Relaxed structures: I4/m Ti4O5(100) on Fm-3m TiN(100)

2 cells of Ti4O5(100) on 6 of TiN(100), with [001] along [001]; the film is strained by +2.2% and −3.7% in the plane and +1.4% along its normal. The learned potential PET-MAD placed the film on the substrate, for up to three pairs of terminations. DFT then relaxed up to 6 Å on each side of the interface, with the rest of the substrate held and the rest of the film rigid, and the same atoms of each slab alone.

The interface (36 N, 40 O and 68 Ti atoms), relaxed in r2SCAN+rVV10:
144
Lattice="2.9929 2.9929 0 -8.9787 8.9787 0 0 0 38.4" pbc="T T F"
N -2.991 2.993 6.792
N 0.001 2.993 6.792
N -5.984 5.985 6.792
N -2.991 5.985 6.792
N -8.977 8.978 6.792
N -5.984 8.978 6.792
Ti -1.496 4.487 6.975
Ti 1.497 4.487 6.975
Ti -4.489 7.48 6.975
Ti -1.496 7.48 6.975
Ti -7.482 10.473 6.975
Ti -4.489 10.473 6.975
N 1.496 1.495 8.956
Ti -0.002 2.991 8.976
Ti 2.991 2.991 8.976
N -1.497 4.488 8.956
N 1.496 4.488 8.956
Ti -2.995 5.984 8.976
Ti -0.002 5.984 8.976
N -4.49 7.481 8.956
N -1.497 7.481 8.956
Ti -5.988 8.977 8.976
Ti -2.995 8.977 8.976
N -4.49 10.473 8.956
Ti 1.494 1.496 11.056
N 0 2.992 11.085
N 2.992 2.992 11.085
Ti -1.499 4.489 11.056
Ti 1.494 4.489 11.056
N -2.993 5.985 11.085
N 0 5.985 11.085
Ti -4.492 7.482 11.056
Ti -1.499 7.482 11.056
N -5.986 8.977 11.085
N -2.993 8.977 11.085
Ti -4.492 10.475 11.056
Ti 0.008 0.008 13.205
N -1.486 1.509 13.175
N 1.503 1.506 13.183
Ti -2.994 2.997 13.201
Ti 0.011 3.004 13.209
N -1.494 4.49 13.162
Ti -3.003 5.975 13.207
N -4.504 7.469 13.177
N -1.508 7.473 13.183
Ti -5.993 8.977 13.202
Ti -3.006 8.965 13.208
N -4.492 10.471 13.162
N 0.027 0.033 15.3
Ti -1.466 1.543 15.321
N -2.986 2.998 15.305
N 0.036 3.027 15.297
Ti -1.499 4.5 15.271
N -3.029 5.955 15.3
Ti -4.537 7.449 15.323
Ti -1.522 7.436 15.325
N -3.03 8.941 15.296
N -5.994 8.969 15.304
Ti -7.438 10.498 15.325
Ti -4.503 10.475 15.269
N -1.402 1.579 17.424
Ti -2.974 3.014 17.381
Ti 0.038 3.127 17.355
N -1.476 4.506 17.413
Ti -3.026 5.854 17.36
N -4.577 7.383 17.425
Ti -3.133 8.936 17.355
Ti -8.853 9.013 17.361
Ti -6.012 8.958 17.38
N -4.51 10.454 17.412
N -1.589 7.386 17.46
N -7.389 10.565 17.454
O 0.322 3.187 19.422
O -3.186 8.668 19.419
O 0.254 0.363 19.51
Ti -1.194 1.733 19.461
O -3.351 5.734 19.512
Ti -4.715 7.192 19.454
Ti -1.795 7.139 19.567
Ti -7.128 10.767 19.558
Ti -2.549 4.128 20.462
Ti -7.113 8.527 20.463
O -1.028 5.559 20.722
O -5.554 10.012 20.715
O -1.38 2.561 21.303
Ti 0.196 3.978 21.332
O -5.541 7.365 21.293
Ti -3.976 8.807 21.344
O 1.572 2.745 21.821
O -2.744 7.421 21.818
O -2.956 4.508 22.476
O -7.472 8.968 22.466
Ti -1.568 6.163 22.657
Ti -6.084 10.615 22.657
O -0.248 4.672 23.226
O -4.74 9.16 23.23
Ti -1.687 3.085 23.287
Ti -6.164 7.571 23.268
Ti 1.169 3.268 23.77
Ti -3.253 7.835 23.772
O -0.318 1.764 23.996
O -4.748 6.309 23.996
Ti -3.509 4.761 24.486
Ti -8.004 9.239 24.479
O -2.059 6.32 24.654
O -6.548 10.809 24.654
O -2.143 3.568 25.208
O -6.633 8.057 25.208
O 0.756 3.806 25.761
O -3.733 8.295 25.761
Ti -0.759 2.381 26.007
Ti -5.249 6.87 26.007
O 0.511 0.805 26.426
O -3.979 5.295 26.426
Ti 1.953 2.307 26.611
Ti -2.536 6.796 26.611
Ti -2.498 3.999 27.139
Ti -6.987 8.489 27.139
O -1.062 5.522 27.295
O -5.551 10.011 27.295
Ti 0.214 3.972 27.748
Ti -4.275 8.462 27.748
O -1.291 2.528 27.998
O -5.78 7.018 27.998
O 1.583 2.711 28.523
O -2.906 7.2 28.523
O -2.951 4.327 29.244
O -7.44 8.816 29.244
Ti -1.571 5.957 29.328
Ti -6.061 10.446 29.328
O -0.185 4.443 29.803
O -4.674 8.932 29.803
Ti -1.63 2.868 30.046
Ti -6.119 7.357 30.046
Ti 1.248 3.058 30.378
Ti -3.241 7.548 30.378
O -0.298 1.582 30.686
O -4.787 6.071 30.686
Ti -3.477 4.65 31.144
Ti -7.966 9.139 31.144
O -2.067 6.294 31.37
O -6.556 10.783 31.37
O -2.184 3.443 31.66
O -6.673 7.932 31.66

The strained slab of I4/m Ti4O5(100) alone (40 O and 32 Ti atoms), relaxed in r2SCAN+rVV10:
72
Lattice="2.9929 2.9929 0 -8.9787 8.9787 0 0 0 25.92" pbc="T T F"
O 0.813 3.707 6.639
O -3.676 8.196 6.639
Ti -0.652 2.36 7.014
Ti -5.141 6.85 7.014
O 0.645 0.806 7.288
O -3.845 5.295 7.288
Ti 1.972 2.427 7.646
Ti -2.517 6.916 7.646
Ti -2.601 4.043 8.161
Ti -7.091 8.533 8.161
O -1.059 5.55 8.278
O -5.549 10.039 8.278
Ti 0.305 4.008 8.688
Ti -4.185 8.497 8.688
O -1.254 2.591 8.927
O -5.743 7.08 8.927
O 1.667 2.791 9.549
O -2.822 7.28 9.549
O -2.87 4.475 10.13
O -7.36 8.965 10.13
Ti -1.425 6.066 10.298
Ti -5.914 10.555 10.298
O -0.19 4.497 10.718
O -4.679 8.986 10.718
Ti -1.704 2.966 10.923
Ti -6.193 7.455 10.923
Ti 1.269 3.263 11.443
Ti -3.22 7.752 11.442
O -0.236 1.733 11.622
O -4.725 6.223 11.622
Ti -3.494 4.645 12.077
Ti -7.983 9.135 12.077
O -2.02 6.211 12.275
O -6.51 10.701 12.275
O -2.105 3.459 12.829
O -6.594 7.949 12.829
O 0.794 3.697 13.382
O -3.695 8.186 13.382
Ti -0.721 2.273 13.628
Ti -5.21 6.762 13.628
O 0.549 0.697 14.047
O -3.94 5.186 14.047
Ti 1.991 2.198 14.232
Ti -2.498 6.688 14.232
Ti -2.459 3.891 14.759
Ti -6.949 8.38 14.759
O -1.024 5.413 14.916
O -5.513 9.903 14.916
Ti 0.253 3.864 15.368
Ti -4.237 8.353 15.368
O -1.253 2.42 15.619
O -5.742 6.909 15.619
O 1.622 2.602 16.143
O -2.868 7.092 16.143
O -2.913 4.219 16.865
Ti -1.533 5.848 16.949
O -7.402 8.708 16.865
Ti -6.022 10.337 16.949
O -0.146 4.334 17.423
O -4.636 8.824 17.423
Ti -1.591 2.759 17.666
Ti -6.08 7.249 17.666
Ti 1.286 2.95 17.999
Ti -3.203 7.439 17.999
O -0.259 1.473 18.307
O -4.749 5.963 18.307
Ti -3.439 4.542 18.764
Ti -7.928 9.031 18.764
O -2.029 6.185 18.99
O -6.518 10.674 18.99
O -2.146 3.334 19.28
O -6.635 7.824 19.28

The interface (36 N, 40 O and 68 Ti atoms), relaxed in r2SCAN+rVV10:
144
Lattice="2.9929 2.9929 0 -8.9787 8.9787 0 0 0 38.4" pbc="T T F"
N -2.991 2.993 6.694
N 0.001 2.993 6.694
N -5.984 5.985 6.694
N -2.991 5.985 6.694
N -8.977 8.978 6.694
N -5.984 8.978 6.694
Ti -1.496 4.487 6.876
Ti 1.497 4.487 6.876
Ti -4.489 7.48 6.876
Ti -1.496 7.48 6.876
Ti -7.482 10.473 6.876
Ti -4.489 10.473 6.876
N 1.496 1.495 8.857
Ti -0.002 2.991 8.877
Ti 2.991 2.991 8.877
N -1.497 4.488 8.857
N 1.496 4.488 8.857
Ti -2.995 5.984 8.877
Ti -0.002 5.984 8.877
N -4.49 7.481 8.857
N -1.497 7.481 8.857
Ti -5.988 8.977 8.877
Ti -2.995 8.977 8.877
N -4.49 10.473 8.857
Ti 1.494 1.496 10.957
N 0 2.992 10.987
N 2.992 2.992 10.987
Ti -1.499 4.489 10.957
Ti 1.494 4.489 10.957
N -2.993 5.985 10.987
N 0 5.985 10.987
Ti -4.492 7.482 10.957
Ti -1.499 7.482 10.957
N -5.986 8.977 10.987
N -2.993 8.977 10.987
Ti -4.492 10.475 10.957
N 1.484 1.49 13.082
Ti -2.996 2.996 13.12
Ti -0.01 2.984 13.113
Ti 2.978 2.987 13.094
N -4.48 4.495 13.082
N -1.498 4.49 13.065
N 1.486 4.479 13.082
Ti -5.97 5.985 13.107
Ti -2.979 5.989 13.118
N -4.479 7.488 13.074
Ti -5.992 8.985 13.101
N -4.494 10.478 13.054
Ti 1.458 1.47 15.209
N -2.998 2.999 15.21
N -0.03 2.966 15.199
Ti -4.469 4.529 15.205
Ti -1.499 4.497 15.169
Ti 1.471 4.453 15.24
N -5.965 6.013 15.19
Ti -4.462 7.509 15.219
N -5.992 8.981 15.164
Ti -4.499 10.481 15.156
N -6.013 11.943 15.228
N -2.967 6.015 15.257
Ti -3.012 3.026 17.186
Ti -5.956 6.102 17.249
Ti -5.998 8.986 17.165
Ti -0.131 2.965 17.265
N 1.421 4.414 17.301
N -1.507 4.503 17.327
N -4.432 7.562 17.291
N -4.493 10.475 17.264
N -4.412 4.551 17.436
Ti -2.896 6.025 17.376
N -7.539 10.374 17.399
Ti -6.014 11.848 17.361
O -0.131 2.633 19.305
Ti 1.282 4.249 19.314
O -5.773 6.229 19.309
Ti -4.601 7.874 19.316
O -2.971 6.536 19.547
Ti -7.655 10.064 19.531
O 2.613 2.801 19.581
Ti -4.207 4.766 19.703
O -2.576 3.892 20.361
O -6.811 8.566 20.527
Ti -1.057 2.953 21.15
O 0.529 4.341 21.134
Ti -5.95 6.965 21.24
O -4.313 8.395 21.213
O 0.454 1.526 21.579
O -4.449 5.662 21.616
Ti -2.799 7.056 21.603
Ti 1.985 2.969 21.775
Ti -3.046 4.341 22.3
Ti -7.481 8.988 22.43
O -1.51 5.835 22.529
O -5.876 10.426 22.545
Ti -0.093 4.445 23.014
Ti -4.47 9.035 23.085
O -1.644 3.048 23.179
O -6.086 7.602 23.198
O 1.31 3.278 23.723
O -3.226 7.698 23.695
O -3.367 4.912 24.287
O -7.821 9.51 24.339
Ti -6.331 11.032 24.534
Ti -1.929 6.506 24.551
O -0.593 4.945 24.967
O -5.082 9.434 24.967
Ti -2.149 3.485 25.163
Ti -6.639 7.975 25.163
Ti 0.877 3.69 25.677
Ti -3.612 8.179 25.677
O -0.676 2.221 25.868
O -5.166 6.711 25.868
Ti 0.602 0.654 26.29
Ti -3.888 5.143 26.29
O 2.075 2.229 26.537
O -2.414 6.718 26.537
O -2.503 3.936 27.103
O -6.992 8.425 27.103
O 0.384 4.129 27.695
O -4.105 8.618 27.695
Ti -1.134 2.712 27.853
Ti -5.624 7.201 27.853
O 0.142 1.14 28.308
O -4.347 5.629 28.308
Ti 1.576 2.633 28.486
Ti -2.913 7.122 28.486
Ti -2.887 4.388 29.136
O -1.399 5.905 29.119
Ti -7.376 8.877 29.136
O -5.888 10.395 29.119
Ti -0.187 4.297 29.72
Ti -4.676 8.787 29.72
O -1.621 2.771 29.778
O -6.111 7.261 29.778
O 1.15 3.062 30.394
O -3.339 7.552 30.394
Ti -2.093 6.257 30.938
Ti -6.582 10.746 30.938
O -3.555 4.779 31.2
O -8.044 9.268 31.2
Ti -2.149 3.493 31.467
Ti -6.638 7.982 31.467
O -0.666 4.962 31.715
O -5.155 9.451 31.715

The strained slab of I4/m Ti4O5(100) alone (40 O and 32 Ti atoms), relaxed in r2SCAN+rVV10:
72
Lattice="2.9929 2.9929 0 -8.9787 8.9787 0 0 0 25.6" pbc="T T F"
O -0.555 2.082 6.543
O -5.045 6.572 6.543
Ti 0.882 3.559 6.792
Ti -3.607 8.049 6.792
O -2.202 6.77 7.028
O -6.691 11.259 7.028
Ti -3.63 5.263 7.349
Ti -8.12 9.753 7.349
O -2.373 3.994 7.869
O -6.863 8.483 7.87
Ti -1.059 2.755 8.534
O 0.36 4.307 8.473
Ti -5.549 7.244 8.534
O -4.129 8.796 8.473
Ti 1.64 2.705 9.07
Ti -2.849 7.194 9.07
O 0.131 1.201 9.168
O -4.359 5.691 9.168
Ti -2.88 4.443 9.792
Ti -7.369 8.932 9.793
O -1.4 5.949 9.934
O -5.889 10.439 9.934
Ti -0.083 4.413 10.385
Ti -4.572 8.902 10.385
O -1.61 2.982 10.545
O -6.099 7.471 10.546
O 1.263 3.191 11.114
O -3.227 7.68 11.114
O -3.316 4.938 11.723
O -7.805 9.428 11.723
Ti -1.855 6.507 11.938
Ti -6.344 10.996 11.938
O -0.574 4.908 12.347
O -5.064 9.398 12.347
Ti -2.131 3.449 12.543
Ti -6.62 7.938 12.543
Ti 0.895 3.653 13.056
Ti -3.594 8.143 13.056
O -0.658 2.185 13.248
O -5.148 6.674 13.248
Ti -3.869 5.106 13.669
Ti -8.359 9.596 13.669
O 2.094 2.192 13.916
O -2.396 6.682 13.916
O -2.484 3.9 14.483
O -6.974 8.389 14.483
O 0.402 4.092 15.074
O -4.087 8.582 15.074
Ti -1.116 2.675 15.233
Ti -5.605 7.164 15.233
O 0.161 1.103 15.688
O -4.329 5.592 15.688
Ti 1.595 2.596 15.866
Ti -2.895 7.085 15.866
Ti -2.869 4.351 16.515
O -1.381 5.869 16.498
Ti -7.358 8.84 16.515
O -5.87 10.358 16.498
Ti -0.169 4.261 17.099
Ti -4.658 8.75 17.099
O -1.603 2.735 17.158
O -6.092 7.224 17.158
O 1.168 3.026 17.773
O -3.321 7.515 17.773
Ti -2.075 6.22 18.317
Ti -6.564 10.709 18.317
O -3.536 4.742 18.58
O -8.026 9.232 18.58
Ti -2.13 3.456 18.846
Ti -6.62 7.945 18.846
O -0.647 4.925 19.095
O -5.137 9.414 19.095

The interface (36 N, 40 O and 68 Ti atoms), relaxed in r2SCAN+rVV10:
144
Lattice="2.9929 2.9929 0 -8.9787 8.9787 0 0 0 38.4" pbc="T T F"
N -2.991 2.993 6.686
N 0.001 2.993 6.686
N -5.984 5.985 6.686
N -2.991 5.985 6.686
N -8.977 8.978 6.686
N -5.984 8.978 6.686
Ti -1.496 4.487 6.869
Ti 1.497 4.487 6.869
Ti -4.489 7.48 6.869
Ti -1.496 7.48 6.869
Ti -7.482 10.473 6.869
Ti -4.489 10.473 6.869
N 1.496 1.495 8.85
N -1.497 4.488 8.85
N 1.496 4.488 8.85
N -4.49 7.481 8.85
N -1.497 7.481 8.85
N -4.49 10.473 8.85
Ti -0.002 2.991 8.87
Ti 2.991 2.991 8.87
Ti -2.995 5.984 8.87
Ti -0.002 5.984 8.87
Ti -5.988 8.977 8.87
Ti -2.995 8.977 8.87
Ti 1.494 1.496 10.95
Ti -1.499 4.489 10.95
Ti 1.494 4.489 10.95
Ti -4.492 7.482 10.95
Ti -1.499 7.482 10.95
Ti -4.492 10.475 10.95
N 0 2.992 10.979
N 2.992 2.992 10.979
N -2.993 5.985 10.979
N 0 5.985 10.979
N -5.986 8.977 10.979
N -2.993 8.977 10.979
N -4.481 7.484 13.05
Ti -2.988 2.999 13.112
Ti -0.004 2.979 13.097
N -4.477 4.497 13.07
N -1.49 4.491 13.064
N 1.492 4.479 13.051
Ti -5.973 5.987 13.095
Ti -2.981 5.993 13.107
Ti -5.994 8.971 13.11
N -7.492 10.46 13.07
N -4.493 10.466 13.062
Ti -5.996 11.958 13.107
Ti 1.456 1.462 15.209
N -2.97 3.007 15.209
N -0.017 2.975 15.194
Ti -4.457 4.527 15.208
Ti -1.47 4.511 15.188
Ti 1.489 4.454 15.156
N -5.97 6 15.194
N -2.952 6.011 15.22
Ti -4.455 7.487 15.154
N -6 8.955 15.205
Ti -4.51 10.447 15.185
N -6.013 11.929 15.217
Ti -2.905 2.988 17.206
N 1.448 4.436 17.228
N -4.437 7.531 17.224
Ti -5.98 8.891 17.198
Ti 2.9 2.913 17.289
Ti -0.041 2.986 17.279
N -1.437 4.535 17.347
Ti -5.981 6.027 17.282
Ti -2.919 6.078 17.297
N -4.535 10.416 17.341
N -4.387 4.546 17.353
N -7.541 10.368 17.354
O -0.223 2.609 19.19
O -5.598 6.216 19.184
O 2.657 2.731 19.422
O -2.763 6.322 19.418
Ti 1.139 1.259 19.475
Ti -4.273 4.831 19.467
O -2.683 3.645 19.87
O -6.643 8.663 19.894
Ti -1.217 5.233 20.255
Ti -5.238 10.182 20.286
Ti -1.162 2.739 20.799
Ti -5.743 7.135 20.813
O 0.484 4.182 21.009
O -4.162 8.506 21.019
Ti 1.926 2.755 21.386
Ti -2.788 7.003 21.381
O 0.312 1.4 21.512
O -4.428 5.636 21.525
O -1.489 5.757 22.16
O -5.789 10.456 22.166
O -1.479 3.103 22.739
O -6 7.587 22.755
Ti -0.011 4.675 22.957
Ti -4.518 9.128 22.959
O 1.286 3.165 23.39
O -3.274 7.556 23.388
Ti -0.239 1.645 23.589
Ti -4.825 6.056 23.586
Ti -1.82 6.323 24.087
Ti -6.266 10.872 24.092
O -3.339 4.825 24.287
O -7.772 9.353 24.279
Ti -2.064 3.266 24.694
Ti -6.553 7.756 24.694
O -0.59 4.841 24.941
O -5.08 9.331 24.941
O -0.675 2.089 25.495
O -5.164 6.579 25.495
O 2.225 2.327 26.048
O -2.265 6.816 26.048
Ti 0.709 0.903 26.294
Ti -3.78 5.392 26.294
O -2.511 3.797 26.725
O -7.001 8.286 26.725
Ti -1.074 5.318 26.907
Ti -5.563 9.808 26.907
Ti -1.039 2.525 27.431
Ti -5.528 7.014 27.431
O 0.406 4.038 27.59
O -4.084 8.527 27.59
Ti 1.674 2.473 28.058
Ti -2.816 6.963 28.058
O 0.156 1.038 28.245
O -4.334 5.528 28.245
O -1.424 5.701 28.831
O -5.913 10.19 28.831
O -1.48 2.931 29.43
O -5.97 7.42 29.43
Ti -0.007 4.468 29.652
Ti -4.497 8.958 29.652
O 1.283 2.925 30.139
O -3.206 7.415 30.139
Ti -0.212 1.415 30.185
Ti -4.701 5.904 30.185
Ti -1.755 6.072 30.682
Ti -6.244 10.562 30.682
O -3.411 4.671 31.018
O -7.9 9.161 31.018
Ti -2.109 3.165 31.335
Ti -6.598 7.655 31.335
O -0.622 4.768 31.685
O -5.112 9.257 31.685

The strained slab of I4/m Ti4O5(100) alone (40 O and 32 Ti atoms), relaxed in r2SCAN+rVV10:
72
Lattice="2.9929 2.9929 0 -8.9787 8.9787 0 0 0 25.92" pbc="T T F"
O -0.504 2.094 6.667
O -4.993 6.584 6.667
O -2.107 6.706 6.984
O -6.596 11.195 6.984
Ti 0.843 0.922 7.214
Ti -3.647 5.411 7.213
O -2.42 3.917 7.624
O -6.91 8.406 7.623
Ti -1.001 5.401 7.957
Ti -5.491 9.889 7.957
Ti -1.095 2.635 8.27
Ti -5.583 7.126 8.27
O 0.467 4.053 8.544
O -4.022 8.542 8.544
Ti 1.8 2.515 8.996
Ti -2.688 7.005 8.996
O 0.188 1.166 9.11
O -4.3 5.656 9.11
O -1.348 5.801 9.816
O -5.838 10.291 9.815
O -1.43 3.011 10.312
O -5.92 7.5 10.312
Ti 0.047 4.577 10.556
Ti -4.442 9.066 10.555
O 1.29 3.033 11.002
O -3.199 7.522 11.002
Ti -0.247 1.537 11.192
Ti -4.736 6.027 11.192
Ti -1.748 6.275 11.713
Ti -6.238 10.764 11.712
O -3.263 4.768 11.88
O -7.752 9.257 11.88
Ti -2.015 3.184 12.292
Ti -6.504 7.673 12.292
O -0.541 4.759 12.539
O -5.03 9.248 12.539
O -0.625 2.007 13.092
O -5.115 6.496 13.092
O -2.215 6.734 13.645
O -6.705 11.223 13.645
Ti 0.759 0.82 13.891
Ti -3.731 5.31 13.891
O -2.462 3.714 14.322
O -6.952 8.204 14.322
Ti -1.025 5.236 14.504
Ti -5.514 9.725 14.504
Ti -0.99 2.442 15.029
Ti -5.479 6.932 15.029
O 0.455 3.956 15.187
O -4.035 8.445 15.187
Ti 1.723 2.391 15.655
Ti -2.766 6.881 15.655
O 0.205 0.956 15.842
O -4.285 5.445 15.842
O -1.375 5.619 16.429
O -5.864 10.108 16.429
O -1.431 2.849 17.028
O -5.921 7.338 17.028
Ti 0.042 4.386 17.249
Ti -4.447 8.876 17.249
O 1.332 2.843 17.737
O -3.157 7.332 17.737
Ti -0.163 1.332 17.782
Ti -4.652 5.822 17.782
Ti -1.706 5.99 18.279
Ti -6.195 10.479 18.279
O -3.361 4.589 18.616
O -7.851 9.078 18.616
Ti -2.059 3.083 18.932
Ti -6.549 7.572 18.932
O -0.573 4.686 19.282
O -5.062 9.175 19.282
